Relaxed structures from a DFT study of these cases:
- Al on Si's site with added H near the interface of nitrided SiO2 on the polar faces of 4H-SiC
- Al on Si's site near the interface of nitrided SiO2 on the polar faces of 4H-SiC

They can include metastable forms and reference structures, such as a clean host or a free molecule. Learned potentials proposed many of the starting structures, and made any amorphous part.

A periodic cell (C83H4N13O62Si122, charge +1), relaxed in r2SCAN:
284
Lattice="11.0972 0 0 -0.4268 11.089 0 -0.4669 -0.38 26.8402" pbc="T T T"
C 7.981 0.7 0.534
C 2.022 2.056 0.705
C 6.338 6.511 0.745
C 3.283 7.285 0.684
C 0.205 7.946 0.674
C 10.126 2.938 0.785
N 5 1.374 0.915
C 1.213 5.056 0.854
N 8.37 8.784 0.877
N 5.401 9.563 0.857
N 2.446 10.247 0.934
N 10.539 10.968 0.889
N 7.09 3.605 0.964
N 4.189 4.282 0.966
N 9.247 5.822 0.999
Si 7.098 10.006 1.236
Si 1.573 0.322 1.343
Si 9.724 1.134 1.29
Si 6.676 1.899 1.335
Si 3.752 2.586 1.347
Si 5.024 7.849 1.265
Si 1.991 8.547 1.317
Si 10.042 9.285 1.276
Si 4.135 10.755 1.345
Si 0.76 3.33 1.41
Si 8.773 4.134 1.415
Si 5.838 4.774 1.424
Si 2.941 5.512 1.415
Si 8.044 7.073 1.389
Si -0.161 6.246 1.45
C 1.575 0.375 3.239
C 9.678 1.132 3.201
C 6.703 1.854 3.232
C 3.709 2.589 3.249
C 4.99 7.769 3.189
C 1.99 8.492 3.219
C 10.121 9.234 3.198
C 7.122 10.025 3.173
C 4.139 10.729 3.239
C 0.742 3.333 3.281
C 8.827 4.087 3.287
C 5.851 4.825 3.295
C 2.879 5.56 3.287
C -0.122 6.283 3.306
C 7.974 7.054 3.268
Si 6.694 8.294 3.845
Si 3.707 9.002 3.85
Si 0.72 9.733 3.849
Si 8.83 10.483 3.819
Si 6.272 0.137 3.863
Si 3.287 0.867 3.87
Si 0.296 1.604 3.86
Si 8.398 2.354 3.865
Si 5.421 3.087 3.886
Si 2.45 3.826 3.9
Si 10.543 4.558 3.908
Si 7.551 5.326 3.908
Si 4.579 6.06 3.894
Si 1.588 6.783 3.895
Si 9.685 7.53 3.882
C 8.828 10.477 5.735
C 6.271 0.135 5.774
C 3.294 0.872 5.772
C 0.295 1.606 5.76
C 8.398 2.357 5.765
C 5.426 3.091 5.782
C 2.444 3.831 5.79
C 10.546 4.564 5.794
C 7.552 5.321 5.795
C 4.577 6.06 5.787
C 1.584 6.788 5.792
C 9.681 7.521 5.775
C 6.691 8.279 5.761
C 3.708 9.001 5.766
C 0.723 9.73 5.755
Si 1.59 0.37 6.343
Si 9.67 1.121 6.331
Si 6.697 1.857 6.404
Si 3.723 2.599 6.402
Si 0.735 3.335 6.394
Si 8.828 4.086 6.393
Si 5.847 4.821 6.412
Si 2.874 5.56 6.406
Si -0.128 6.297 6.399
Si 7.97 7.045 6.405
Si 4.99 7.78 6.408
Si 2.007 8.508 6.409
Si 10.107 9.237 6.351
Si 7.119 9.993 6.391
Si 4.138 10.724 6.401
C 1.578 0.364 8.248
C 9.658 1.125 8.239
C 6.7 1.861 8.3
C 3.725 2.596 8.289
C 0.736 3.333 8.285
C 8.825 4.087 8.271
C 5.845 4.817 8.306
C 2.876 5.56 8.291
C -0.135 6.308 8.282
C 7.978 7.042 8.305
C 4.99 7.776 8.306
C 2.003 8.512 8.319
C 10.103 9.237 8.273
C 7.121 9.992 8.295
C 4.131 10.727 8.308
Si 10.929 -0.109 8.603
Si 7.964 0.623 8.929
Si 4.993 1.365 8.94
Si 2.03 2.081 8.892
Si 10.097 2.854 8.859
Si 7.128 3.591 8.932
Si 4.142 4.324 8.947
Si 1.165 5.095 8.889
Si 9.265 5.804 8.929
Si 6.268 6.542 8.942
Si 0.299 8.013 8.947
Si 8.394 8.764 8.938
Si 5.413 9.491 8.945
Si 3.289 7.275 8.956
Si 2.431 10.229 8.957
H 0.144 10.937 10.116
C 10.096 2.836 10.708
C 8.004 0.63 10.826
C 5.001 1.363 10.838
C 2.048 2.053 10.764
C 7.143 3.595 10.829
C 1.17 5.101 10.754
C 9.276 5.798 10.833
C 6.278 6.543 10.84
C 8.425 8.777 10.835
C 5.421 9.483 10.849
C 4.15 4.326 10.858
C 3.283 7.271 10.865
C 0.287 8.012 10.859
C 2.421 10.237 10.885
C -0.07 -0.112 11.017
Si 0.741 3.333 11.165
Si 9.705 1.173 11.448
Si 6.708 1.873 11.449
Si 8.867 4.065 11.443
Si 7.992 7.04 11.445
Si 3.718 2.6 11.476
Si 5.87 4.82 11.485
Si 2.85 5.539 11.498
Si -0.116 6.266 11.497
Si 4.991 7.749 11.501
Si 1.992 8.492 11.503
Si 10.122 9.227 11.524
Si 7.127 9.996 11.464
Si 4.154 10.725 11.478
Si 1.668 0.42 11.644
C 0.742 3.319 12.889
C 9.738 1.164 13.34
C 6.696 1.88 13.317
C 8.006 7.053 13.309
C 7.121 10.005 13.349
C 3.699 2.607 13.388
C 8.91 4.045 13.361
C 5.912 4.829 13.397
C 2.832 5.5 13.433
C 4.975 7.72 13.422
C 1.974 8.482 13.385
C 10.121 9.298 13.415
C 4.148 10.71 13.371
C -0.121 6.248 13.45
C 1.618 0.419 13.572
Si 0.365 1.844 13.936
Si 8.415 2.356 13.938
Si 2.223 3.736 13.905
Si -0.367 4.382 13.914
Si 7.668 5.326 13.936
Si 3.693 8.978 13.948
Si 6.27 0.158 13.965
Si 5.437 3.127 14.006
Si 9.681 7.569 13.985
Si 6.706 8.258 13.983
Si 8.812 10.546 13.961
Si 3.364 0.89 14.058
Si 4.56 5.959 14.066
Si 1.575 6.726 14.1
Si 0.73 9.728 14.111
C 0.74 3.307 15.213
O 7.961 5.444 15.548
H 6.718 8.254 15.464
O 8.414 2.187 15.575
O 3.491 8.936 15.568
O 8.576 10.737 15.593
N 6.327 0.41 15.705
O 3.672 0.972 15.673
O 4.559 5.676 15.702
N 9.509 7.764 15.69
N 5.403 3.107 15.763
N 0.745 9.413 15.847
N 1.641 6.784 15.874
Si 7.948 0.753 16.215
Si 5.095 1.472 16.325
H 0.724 3.285 16.302
Si 2.146 8.422 16.322
Si 8.994 6.306 16.453
Si 5.022 4.497 16.747
O 10.368 5.432 16.707
Si -0.619 8.763 16.727
Si 0.621 6.241 17.196
O 6.131 5.173 17.724
O 0.041 7.67 17.74
O 7.938 0.87 17.79
O 3.918 3.925 17.829
O 8.235 6.76 17.772
O 2.613 8.395 17.842
O 9.756 9.678 17.845
O 4.949 1.531 17.938
Si 6.88 6.347 18.543
O 1.17 5.64 18.617
O 5.965 7.676 18.693
O 0.296 0.637 18.824
Si 4.01 2.593 18.768
O 2.535 1.971 18.964
Si 10.018 10.466 19.231
Si 7.631 0.386 19.297
O 6.04 10.339 19.33
Si 2.483 8.839 19.379
O 2.085 10.405 19.371
Si 1.736 0.726 19.571
O 9.016 -0.236 19.808
Si 5.549 8.835 19.751
O 7.438 5.806 19.95
Si 0.691 6.362 20.036
O 3.961 8.771 20.014
O 7.413 1.737 20.15
O 10.149 6.209 20.119
O 1.443 7.821 20.105
O 4.63 2.832 20.229
O -0.368 9.796 20.562
Si 8.812 5.519 20.762
O 8.933 3.892 20.878
O 6.25 8.438 21.145
O 1.428 0.851 21.171
Si 7.924 2.71 21.355
O 1.2 5.63 21.393
Si 5.131 2.621 21.749
Si 0.217 10.662 21.83
O 6.553 3.381 21.922
O 5.429 1.071 22.144
O 8.58 6.147 22.223
O 7.593 10.428 22.164
O 8.662 1.834 22.506
Si 6.608 9.203 22.507
O 10.532 0.034 22.773
O 3.985 3.119 22.758
O 1.267 9.891 22.796
Si 8.978 0.323 23.001
Si 1.298 5.773 22.995
O 5.301 9.802 23.238
O 2.353 6.915 23.436
Si 5.274 0.232 23.52
Si 7.728 6.613 23.492
O 7.336 8.167 23.467
O 1.829 4.368 23.563
O 6.395 5.707 23.657
O -0.097 6.128 23.724
O 3.716 0.221 23.868
Si 3.186 3.659 24.042
Si 2.036 10.349 24.154
O 8.631 0.008 24.571
O 4.591 7.315 24.704
O 6.138 0.861 24.763
O 4.201 4.677 24.786
Si 5.298 5.858 24.822
O 8.632 6.529 24.812
Si 2.992 7.518 24.782
O 2.572 9.052 24.934
O 1.503 0.122 25.121
O 2.652 2.527 25.071
Si 10.125 6.048 25.081
O -0.057 2.152 25.197
O 8.262 2.368 25.34
Si 7.598 0.863 25.495
O 9.984 4.466 25.453
Si 1.421 1.646 25.665
Si 9.731 2.908 25.802
O 2.52 6.693 26.111
O -0.286 7.141 26.109
O 6.138 5.854 26.2
H 0.792 4.682 26.604

A periodic cell (C83H4N13O62Si122, net moment 1 μB), relaxed in r2SCAN:
284
Lattice="11.0972 0 0 -0.4268 11.089 0 -0.4669 -0.38 26.8402" pbc="T T T"
C 7.984 0.699 0.531
C 2.027 2.057 0.701
C 6.342 6.512 0.745
C 3.29 7.283 0.681
C 0.212 7.946 0.671
C 10.131 2.938 0.781
C 1.219 5.057 0.846
N 5.404 9.56 0.847
N 5.005 1.374 0.908
N 8.375 8.783 0.87
N 2.451 10.246 0.925
N 10.544 10.968 0.88
N 7.095 3.605 0.959
N 4.195 4.282 0.96
N 9.253 5.823 0.991
Si 7.101 10.002 1.236
Si 1.578 0.321 1.344
Si 9.729 1.133 1.292
Si 6.679 1.899 1.337
Si 3.759 2.586 1.348
Si 5.029 7.849 1.269
Si 1.998 8.546 1.315
Si 10.047 9.285 1.277
Si 4.14 10.753 1.345
Si 0.766 3.332 1.408
Si 8.778 4.135 1.416
Si 5.843 4.774 1.426
Si 2.947 5.512 1.416
Si 8.05 7.074 1.39
Si -0.154 6.247 1.451
C 1.581 0.375 3.232
C 9.682 1.133 3.194
C 6.707 1.853 3.227
C 3.715 2.59 3.244
C 4.996 7.769 3.188
C 1.999 8.489 3.209
C 10.127 9.233 3.19
C 7.125 10.024 3.163
C 4.145 10.727 3.232
C 0.749 3.336 3.272
C 8.833 4.089 3.282
C 5.857 4.825 3.293
C 2.885 5.56 3.284
C -0.115 6.282 3.301
C 7.98 7.053 3.264
Si 6.701 8.294 3.847
Si 0.729 9.729 3.846
Si 8.832 10.482 3.817
Si 6.277 0.136 3.865
Si 3.294 0.867 3.871
Si 0.303 1.608 3.857
Si 8.403 2.355 3.868
Si 5.427 3.086 3.889
Si 2.455 3.825 3.901
Si 10.55 4.558 3.909
Si 7.558 5.326 3.911
Si 4.585 6.059 3.897
Si 1.594 6.783 3.896
Si 9.691 7.529 3.885
Si 3.713 9.002 3.852
C 0.305 1.621 5.742
C 0.744 9.718 5.735
C 8.818 10.472 5.715
C 6.276 0.134 5.772
C 3.302 0.872 5.759
C 8.403 2.357 5.754
C 5.432 3.091 5.782
C 2.45 3.831 5.789
C 10.551 4.566 5.793
C 7.558 5.322 5.795
C 4.582 6.06 5.787
C 1.591 6.785 5.79
C 9.689 7.524 5.765
C 6.696 8.278 5.761
C 3.715 9 5.765
Si 1.583 0.365 6.345
Si 9.688 1.108 6.338
Si 6.709 1.857 6.404
Si 3.727 2.594 6.402
Si 0.738 3.333 6.395
Si 8.834 4.08 6.395
Si 5.854 4.82 6.414
Si 2.878 5.559 6.409
Si -0.127 6.302 6.4
Si 7.983 7.048 6.407
Si 4.997 7.78 6.41
Si 2.012 8.508 6.408
Si 10.12 9.258 6.358
Si 7.128 9.995 6.391
Si 4.141 10.727 6.402
C 1.639 0.374 8.24
C 9.642 1.145 8.231
Si -0.131 -0.116 8.265
C 6.705 1.859 8.303
C 3.733 2.6 8.289
C 0.738 3.327 8.287
C 8.83 4.088 8.275
C 5.85 4.818 8.307
C 2.879 5.559 8.293
C -0.129 6.302 8.285
C 7.982 7.042 8.308
C 4.995 7.776 8.308
C 2.006 8.512 8.32
C 10.105 9.195 8.269
C 7.133 9.993 8.298
C 4.142 10.724 8.309
Si 7.984 0.628 8.935
Si 4.998 1.364 8.937
Si 2.038 2.074 8.893
Si 10.095 2.839 8.867
Si 7.134 3.589 8.932
Si 4.147 4.323 8.945
Si 1.165 5.088 8.89
Si 9.269 5.804 8.928
Si 6.275 6.543 8.941
Si 8.413 8.767 8.942
Si 5.425 9.494 8.945
Si 3.29 7.278 8.955
Si 0.295 8.015 8.953
Si 2.434 10.234 8.96
H 0.094 -0.071 10.044
C 10.093 2.828 10.723
C 8.001 0.632 10.841
C 5 1.364 10.84
C 2.049 2.057 10.764
C 7.143 3.595 10.833
C 1.169 5.099 10.757
C 9.276 5.798 10.838
C 6.281 6.544 10.842
C 8.427 8.781 10.845
C 4.152 4.326 10.859
C 3.283 7.27 10.867
C 0.284 8.018 10.87
C 5.422 9.484 10.852
C 2.426 10.232 10.884
C -0.085 -0.093 11.12
Si 0.738 3.327 11.167
Si 8.869 4.062 11.445
Si 7.995 7.045 11.446
Si 9.698 1.165 11.499
Si 6.707 1.872 11.452
Si 3.713 2.598 11.472
Si 5.87 4.821 11.482
Si 2.85 5.539 11.494
Si -0.116 6.271 11.495
Si 4.992 7.751 11.498
Si 1.99 8.495 11.502
Si 10.121 9.248 11.543
Si 7.129 9.999 11.468
Si 4.15 10.725 11.476
Si 1.641 0.406 11.608
C 0.739 3.319 12.894
C 6.691 1.884 13.326
C 8.004 7.056 13.316
C 9.722 1.181 13.39
C 3.696 2.609 13.388
C 8.906 4.05 13.371
C 5.909 4.831 13.4
C 2.831 5.502 13.435
C 4.974 7.722 13.424
C 1.973 8.484 13.391
C 10.115 9.296 13.442
C 7.119 10.009 13.36
C 4.146 10.712 13.374
C -0.123 6.249 13.456
C 1.617 0.42 13.571
Si 0.365 1.843 13.943
Si 2.221 3.737 13.904
Si -0.368 4.383 13.915
Si 7.665 5.33 13.938
Si 3.691 8.981 13.948
Si 6.265 0.16 13.967
Si 8.405 2.366 13.964
Si 5.43 3.129 14.003
Si 9.679 7.57 13.993
Si 6.704 8.262 13.985
Si 8.809 10.551 13.981
Si 3.354 0.89 14.053
Si 4.558 5.963 14.063
Si 1.573 6.728 14.097
Si 0.727 9.736 14.114
C 0.745 3.314 15.217
H 6.714 8.253 15.467
O 8.384 2.204 15.605
O 7.953 5.444 15.556
O 3.494 8.934 15.573
O 8.56 10.739 15.616
N 6.315 0.41 15.712
O 3.662 0.975 15.674
O 4.557 5.683 15.706
N 9.51 7.756 15.703
N 5.391 3.109 15.765
N 1.639 6.782 15.878
N 0.747 9.413 15.858
Si 7.932 0.758 16.224
Si 5.083 1.474 16.321
H 0.732 3.296 16.306
Si 2.147 8.42 16.32
Si 8.991 6.3 16.458
Si 5.014 4.498 16.743
O 10.364 5.426 16.722
Si -0.615 8.756 16.73
Si 0.62 6.238 17.195
O 6.121 5.168 17.732
O 7.923 0.868 17.802
O 3.91 3.93 17.833
O 8.233 6.75 17.782
O 0.042 7.665 17.752
O 2.615 8.392 17.844
O 4.94 1.532 17.938
O 9.756 9.668 17.853
Si 6.877 6.34 18.545
O 1.171 5.636 18.619
O 5.965 7.672 18.701
O 0.296 0.633 18.827
Si 4.006 2.596 18.765
O 2.532 1.972 18.973
Si 10.017 10.462 19.232
Si 7.628 0.383 19.304
O 6.038 10.334 19.347
Si 2.482 8.836 19.378
O 2.086 10.403 19.377
Si 1.736 0.724 19.573
O 9.016 -0.236 19.813
Si 5.547 8.828 19.759
O 7.432 5.798 19.956
Si 0.689 6.36 20.032
O 3.958 8.766 20.02
O 10.147 6.205 20.12
O 1.442 7.819 20.109
O 7.411 1.733 20.16
O 4.631 2.833 20.227
O -0.37 9.792 20.566
Si 8.809 5.518 20.763
O 8.931 3.891 20.886
O 1.425 0.849 21.173
O 6.246 8.43 21.154
Si 7.923 2.707 21.362
O 1.197 5.628 21.391
Si 5.129 2.619 21.746
Si 0.215 10.659 21.832
O 6.551 3.379 21.927
O 5.428 1.069 22.142
O 8.581 6.153 22.222
O 7.593 10.423 22.165
O 8.662 1.83 22.509
Si 6.608 9.2 22.512
O 10.53 0.03 22.775
O 3.98 3.117 22.751
O 1.268 9.889 22.795
Si 8.976 0.319 23.006
Si 1.295 5.774 22.993
O 5.302 9.803 23.24
O 2.349 6.918 23.43
Si 5.276 0.234 23.521
Si 7.732 6.612 23.496
O 7.337 8.166 23.472
O 1.83 4.37 23.561
O 6.402 5.701 23.655
O -0.1 6.127 23.719
O 3.717 0.222 23.863
Si 3.186 3.657 24.039
Si 2.039 10.349 24.153
O 8.627 0.002 24.572
O 4.594 7.312 24.675
O 6.142 0.865 24.759
O 4.206 4.673 24.776
Si 5.3 5.857 24.818
O 8.637 6.528 24.812
Si 2.996 7.517 24.776
O 2.579 9.051 24.927
O 1.504 0.123 25.115
O 2.652 2.524 25.063
Si 10.13 6.045 25.084
O -0.054 2.151 25.191
O 8.268 2.364 25.333
O 9.987 4.461 25.442
Si 7.6 0.862 25.502
Si 1.423 1.645 25.668
Si 9.735 2.905 25.804
O 2.536 6.689 26.103
O -0.278 7.14 26.102
O 6.135 5.862 26.195
H 0.802 4.687 26.597

A periodic cell (C83H4N13O62Si122, net moment 1 μB), relaxed in r2SCAN:
284
Lattice="11.0972 0 0 -0.4268 11.089 0 -0.4669 -0.38 26.8402" pbc="T T T"
C 7.995 0.707 0.54
C 2.036 2.063 0.709
C 6.353 6.518 0.745
C 3.297 7.291 0.685
C 0.219 7.952 0.681
C 10.14 2.943 0.792
N 5.017 1.386 0.913
C 1.226 5.061 0.859
N 8.386 8.79 0.88
N 5.417 9.571 0.855
N 2.461 10.255 0.933
N 10.554 10.975 0.893
N 7.106 3.613 0.965
N 4.204 4.289 0.966
N 9.263 5.827 1
Si 7.115 10.012 1.246
Si 9.739 1.139 1.304
Si 6.691 1.909 1.345
Si 5.041 7.855 1.265
Si 2.006 8.555 1.323
Si 10.057 9.292 1.29
Si 4.151 10.766 1.348
Si 1.587 0.328 1.355
Si 3.768 2.594 1.356
Si 0.774 3.336 1.421
Si 8.788 4.139 1.426
Si 5.853 4.781 1.43
Si 2.955 5.519 1.421
Si 8.061 7.079 1.396
Si -0.147 6.253 1.461
C 1.589 0.382 3.244
C 9.695 1.137 3.208
C 6.722 1.863 3.236
C 5.011 7.773 3.179
C 2.009 8.502 3.22
C 10.137 9.242 3.205
C 7.141 10.033 3.175
C 4.157 10.744 3.232
C 3.723 2.596 3.253
C 0.756 3.337 3.288
C 8.843 4.091 3.292
C 5.867 4.831 3.296
C 2.894 5.567 3.288
C -0.107 6.29 3.312
C 7.993 7.059 3.271
Si 6.714 8.302 3.848
Si 3.738 9.014 3.834
Si 8.849 10.491 3.84
Si 6.291 0.146 3.867
Si 3.299 0.873 3.883
Si 0.31 1.608 3.882
Si 8.418 2.357 3.885
Si 5.436 3.093 3.894
Si 2.463 3.832 3.909
Si 10.557 4.563 3.919
Si 7.568 5.33 3.915
Si 4.595 6.067 3.897
Si 1.604 6.79 3.899
Si 9.702 7.541 3.901
Si 0.734 9.742 3.864
C 3.758 9.017 5.727
C 8.849 10.482 5.747
C 6.294 0.146 5.769
C 3.3 0.876 5.78
C 0.31 1.609 5.776
C 8.424 2.353 5.779
C 5.44 3.095 5.784
C 2.455 3.838 5.794
C 10.558 4.572 5.798
C 7.566 5.322 5.795
C 4.591 6.067 5.787
C 1.603 6.801 5.792
C 9.698 7.537 5.79
C 6.713 8.287 5.756
C 0.745 9.736 5.766
Si 1.59 0.371 6.393
Si 9.699 1.11 6.393
Si 6.718 1.864 6.41
Si 3.734 2.603 6.406
Si 0.743 3.339 6.408
Si 8.84 4.085 6.406
Si 5.86 4.825 6.416
Si 2.884 5.568 6.411
Si -0.116 6.308 6.402
Si 7.982 7.048 6.409
Si 5.018 7.788 6.402
Si 2.07 8.531 6.352
Si 10.13 9.258 6.401
Si 7.14 10.001 6.4
Si 4.163 10.74 6.396
C 2.244 8.581 8.214
C 1.586 0.363 8.278
C 9.693 1.105 8.276
C 6.711 1.866 8.303
C 3.732 2.604 8.288
C 0.737 3.338 8.292
C 8.815 4.077 8.28
C 5.844 4.816 8.308
C 2.88 5.568 8.293
C -0.152 6.251 8.269
C 7.96 7.033 8.293
C 5.027 7.779 8.299
C 10.072 9.296 8.284
C 7.116 10.001 8.297
C 4.165 10.753 8.298
H 1.236 8.28 8.491
Si -0.116 -0.106 8.938
Si 7.986 0.629 8.933
Si 5.009 1.378 8.933
Si 2.031 2.08 8.887
Si 10.089 2.839 8.869
Si 7.127 3.588 8.935
Si 4.142 4.325 8.946
Si 1.165 5.097 8.898
Si 9.238 5.796 8.943
Si 6.276 6.539 8.935
Si 3.346 7.271 8.943
Si 8.381 8.76 8.947
Si 5.423 9.503 8.94
Si 2.47 10.277 8.941
Si -0.326 7.843 9.179
C 10.077 2.832 10.723
C -0.12 -0.104 10.849
C 7.978 0.633 10.835
C 4.983 1.365 10.833
C 2.035 2.068 10.752
C 7.125 3.592 10.834
C 1.152 5.108 10.763
C 6.264 6.543 10.837
C 8.389 8.784 10.85
C 5.401 9.486 10.845
C 4.137 4.327 10.857
C 9.252 5.784 10.854
C 3.269 7.27 10.851
C 0.234 8.004 10.931
C 2.412 10.227 10.853
Si 0.721 3.332 11.162
Si 9.698 1.142 11.445
Si 6.688 1.87 11.447
Si 7.976 7.045 11.449
Si 1.58 0.392 11.503
Si 3.696 2.599 11.464
Si 8.85 4.051 11.453
Si 5.856 4.821 11.481
Si 2.836 5.54 11.492
Si -0.145 6.246 11.543
Si 4.976 7.752 11.492
Si 1.971 8.493 11.472
Si 10.082 9.293 11.526
Si 7.099 10.004 11.468
Si 4.129 10.725 11.463
C 0.721 3.326 12.888
C 9.712 1.168 13.349
C 6.67 1.882 13.319
C 7.984 7.056 13.316
C 3.677 2.609 13.376
C 8.888 4.043 13.376
C 5.893 4.831 13.399
C 2.814 5.502 13.434
C 4.955 7.722 13.416
C 1.952 8.483 13.368
C 10.091 9.317 13.421
C 7.092 10.011 13.357
C 4.122 10.712 13.355
C 1.581 0.412 13.497
C -0.144 6.239 13.481
Si 0.348 1.832 13.91
Si 8.391 2.355 13.941
Si 2.202 3.732 13.899
Si -0.388 4.369 13.929
Si 7.65 5.328 13.939
Si 3.669 8.982 13.929
Si 6.238 0.16 13.958
Si 3.321 0.887 14.012
Si 5.41 3.127 13.996
Si 9.659 7.581 13.98
Si 6.682 8.263 13.983
Si 8.784 10.557 13.97
Si 4.541 5.963 14.06
Si 1.558 6.73 14.094
Si 0.708 9.743 14.082
C 0.728 3.288 15.211
H 6.688 8.254 15.464
O 3.621 0.97 15.639
O 8.37 2.191 15.582
O 7.943 5.452 15.555
O 3.477 8.944 15.554
O 8.533 10.739 15.604
N 6.281 0.41 15.703
O 4.544 5.686 15.704
N 9.492 7.777 15.691
N 5.36 3.106 15.759
N 0.73 9.428 15.83
N 1.63 6.798 15.873
Si 7.901 0.756 16.212
Si 5.039 1.468 16.303
H 0.716 3.258 16.3
Si 2.13 8.441 16.305
Si 8.979 6.319 16.449
Si 5.002 4.5 16.74
O 10.354 5.445 16.713
Si -0.628 8.777 16.713
Si 0.609 6.258 17.188
O 6.116 5.173 17.723
O 0.028 7.687 17.736
O 7.897 0.872 17.79
O 3.905 3.938 17.84
O 8.22 6.768 17.774
O 2.594 8.431 17.831
O 9.754 9.693 17.84
O 4.891 1.52 17.92
Si 6.868 6.346 18.539
O 1.162 5.657 18.612
O 5.951 7.673 18.704
O 0.278 0.654 18.834
Si 3.988 2.598 18.763
O 2.506 1.999 18.982
Si 10.006 10.475 19.228
Si 7.613 0.386 19.295
O 6.022 10.339 19.344
Si 2.465 8.859 19.369
O 2.074 10.428 19.383
Si 1.717 0.745 19.579
O 8.999 -0.238 19.801
Si 5.531 8.834 19.757
O 7.428 5.803 19.948
Si 0.681 6.376 20.028
O 3.941 8.775 20.011
O 10.14 6.214 20.115
O 1.427 7.839 20.098
O 7.405 1.736 20.153
O 4.629 2.816 20.222
O -0.38 9.808 20.564
Si 8.804 5.521 20.756
O 8.928 3.893 20.875
O 1.41 0.867 21.18
O 6.224 8.44 21.157
Si 7.918 2.711 21.353
O 1.193 5.65 21.389
Si 5.128 2.618 21.743
Si 0.207 10.67 21.834
O 6.547 3.386 21.917
O 5.436 1.073 22.152
O 8.579 6.148 22.219
O 7.59 10.426 22.161
O 8.655 1.835 22.504
Si 6.604 9.205 22.513
O 3.981 3.12 22.749
O 10.523 0.034 22.781
O 1.266 9.902 22.794
Si 8.968 0.324 23.004
Si 1.297 5.784 22.992
O 5.308 9.81 23.259
O 2.355 6.922 23.434
Si 5.28 0.242 23.533
Si 7.734 6.613 23.493
O 7.341 8.167 23.463
O 1.832 4.376 23.551
O 6.401 5.707 23.656
O -0.094 6.135 23.726
O 3.719 0.23 23.867
Si 3.186 3.663 24.036
Si 2.039 10.357 24.154
O 8.62 0.007 24.571
O 4.596 7.318 24.691
O 6.141 0.876 24.773
O 4.205 4.681 24.775
Si 5.303 5.861 24.822
O 8.639 6.53 24.809
Si 2.998 7.523 24.781
O 2.579 9.058 24.925
O 1.507 0.129 25.121
O 2.653 2.534 25.064
Si 10.132 6.052 25.09
O -0.048 2.157 25.2
O 8.276 2.369 25.342
Si 7.603 0.87 25.509
O 9.994 4.469 25.452
Si 1.428 1.652 25.675
Si 9.742 2.912 25.814
O 2.531 6.7 26.109
O -0.28 7.148 26.111
O 6.143 5.859 26.196
H 0.803 4.687 26.609
